Relaxed structures: I4/mmm Ca4As2O(001) on P63/mmc MoTe2(0001)

5 cells of Ca4As2O(001) on 9 of MoTe2(0001), with [1-10] along [1-100]; the film is strained by −0.4% and −4.1% in the plane and +1.3% along its normal. The learned potential PET-MAD placed the film on the substrate, for up to three pairs of terminations. DFT then relaxed up to 6 Å on each side of the interface, with the rest of the substrate held and the rest of the film rigid, and the same atoms of each slab alone.

The strained slab of I4/mmm Ca4As2O(001) alone (30 As, 60 Ca and 15 O atoms), relaxed in r2SCAN+rVV10:
105
Lattice="0 6.1415 0 -15.9562 -3.0708 0 0 0 34.56" pbc="T T F"
Ca -15.058 -2.55 6.942
Ca -11.872 0.52 6.942
Ca -5.488 0.52 6.942
Ca -8.679 3.591 6.944
Ca -2.298 3.591 6.944
As -15.061 0.516 7.364
As -8.679 0.515 7.364
As -2.298 0.514 7.364
As -11.871 3.585 7.364
As -5.488 3.586 7.364
O -15.061 -2.555 9.447
O -11.87 0.516 9.45
O -5.488 0.516 9.447
O -8.679 3.587 9.443
O -2.296 3.587 9.443
Ca -13.466 -1.019 9.508
Ca -10.275 -1.019 9.506
Ca -7.084 -1.019 9.506
Ca -13.467 2.051 9.508
Ca -10.274 2.051 9.506
Ca -7.084 2.052 9.506
Ca -3.892 2.051 9.506
Ca -0.701 2.052 9.506
Ca -3.893 5.122 9.507
Ca -0.702 5.123 9.505
As -15.062 0.517 11.651
As -8.679 0.517 11.651
As -2.297 0.517 11.651
As -11.871 3.588 11.651
As -5.488 3.588 11.651
Ca -15.063 -2.554 12.185
Ca -11.872 0.517 12.185
Ca -5.489 0.517 12.185
Ca -8.681 3.588 12.185
Ca -2.298 3.588 12.185
Ca -15.063 0.518 14.613
Ca -8.68 0.518 14.613
Ca -2.298 0.518 14.613
Ca -11.871 3.589 14.613
Ca -5.489 3.589 14.613
As -15.064 -2.554 15.149
As -11.873 0.517 15.149
As -5.491 0.517 15.149
As -8.682 3.588 15.149
As -2.3 3.588 15.149
Ca -13.468 -1.018 17.287
Ca -10.276 -1.018 17.289
Ca -7.085 -1.018 17.287
O -15.063 0.518 17.286
O -8.68 0.519 17.286
O -2.298 0.518 17.286
Ca -13.467 2.053 17.289
Ca -10.277 2.053 17.287
Ca -7.084 2.053 17.289
Ca -3.894 2.053 17.287
Ca -0.702 2.053 17.289
O -11.871 3.589 17.286
O -5.489 3.589 17.286
Ca -3.893 5.124 17.289
Ca -0.703 5.124 17.287
As -15.062 -2.554 19.427
As -11.871 0.517 19.427
As -5.488 0.517 19.427
As -8.679 3.588 19.427
As -2.297 3.588 19.427
Ca -15.063 0.517 19.961
Ca -8.681 0.517 19.961
Ca -2.298 0.517 19.961
Ca -11.872 3.588 19.961
Ca -5.489 3.588 19.961
Ca -15.063 -2.553 22.389
Ca -11.871 0.518 22.389
Ca -5.489 0.518 22.389
Ca -8.68 3.589 22.389
Ca -2.298 3.589 22.389
As -15.064 0.517 22.925
As -8.682 0.517 22.925
As -2.3 0.517 22.925
As -11.873 3.588 22.925
As -5.491 3.588 22.925
O -15.063 -2.554 25.105
Ca -13.468 -1.018 25.055
Ca -10.278 -1.017 25.056
Ca -7.085 -1.018 25.055
O -11.871 0.517 25.105
O -5.489 0.517 25.105
Ca -13.469 2.054 25.056
Ca -10.276 2.053 25.055
Ca -7.086 2.054 25.056
Ca -3.894 2.053 25.055
Ca -0.704 2.054 25.056
O -8.68 3.587 25.105
O -2.298 3.587 25.105
Ca -3.895 5.124 25.056
Ca -0.703 5.124 25.055
As -15.062 0.515 27.197
As -8.68 0.515 27.197
As -2.297 0.515 27.197
As -11.871 3.586 27.197
As -5.489 3.586 27.197
Ca -15.064 -2.552 27.618
Ca -11.872 0.519 27.618
Ca -5.49 0.519 27.618
Ca -8.681 3.59 27.618
Ca -2.299 3.59 27.618
